Relaxed crystal structures

SmMgTl (P-62m), relaxed in PBE:
{"group": "P-62m", "cell": {"a": 7.67, "c": 4.735}, "sites": [["Sm", "3f", 0.4287, 0, 0], ["Mg", "3g", 0.7571, 0, 0.5], ["Tl", "1a", 0, 0, 0], ["Tl", "2d", "1/3", "2/3", 0.5]]}

CaMgAg2 (Fm-3m), relaxed in PBE:
{"group": "Fm-3m", "cell": {"a": 7.088}, "sites": [["Ca", "4a", 0, 0, 0], ["Mg", "4b", 0.5, 0.5, 0.5], ["Ag", "8c", 0.25, 0.25, 0.25]]}

LaMgZn2 (Fm-3m), relaxed in PBE:
{"group": "Fm-3m", "cell": {"a": 7.1}, "sites": [["La", "4a", 0, 0, 0], ["Mg", "4b", 0.5, 0.5, 0.5], ["Zn", "8c", 0.25, 0.25, 0.25]]}

LaAg2Sn (Fm-3m), relaxed in PBE:
{"group": "Fm-3m", "cell": {"a": 7.257}, "sites": [["La", "4a", 0, 0, 0], ["Sn", "4b", 0.5, 0.5, 0.5], ["Ag", "8c", 0.25, 0.25, 0.25]]}

LaMgCu2 (P63/mmc), relaxed in PBE:
{"group": "P6_3/mmc", "cell": {"a": 4.608, "c": 9.172}, "sites": [["La", "2c", "1/3", "2/3", 0.25], ["Mg", "2a", 0, 0, 0], ["Cu", "4f", "1/3", "2/3", 0.5689]]}

SrMgAg2 (Fm-3m), relaxed in PBE:
{"group": "Fm-3m", "cell": {"a": 7.361}, "sites": [["Sr", "4a", 0, 0, 0], ["Mg", "4b", 0.5, 0.5, 0.5], ["Ag", "8c", 0.25, 0.25, 0.25]]}

NdSmMg2Ag4 (P4/mmm), relaxed in PBE:
{"group": "P4/mmm", "cell": {"a": 5.041, "c": 7.128}, "sites": [["Nd", "1a", 0, 0, 0], ["Sm", "1d", 0.5, 0.5, 0.5], ["Mg", "1b", 0, 0, 0.5], ["Mg", "1c", 0.5, 0.5, 0], ["Ag", "4i", 0, 0.5, 0.2543]]}

PrSmMg2Ag4 (P4/mmm), relaxed in PBE:
{"group": "P4/mmm", "cell": {"a": 5.056, "c": 7.147}, "sites": [["Pr", "1a", 0, 0, 0], ["Sm", "1d", 0.5, 0.5, 0.5], ["Mg", "1b", 0, 0, 0.5], ["Mg", "1c", 0.5, 0.5, 0], ["Ag", "4i", 0, 0.5, 0.2571]]}
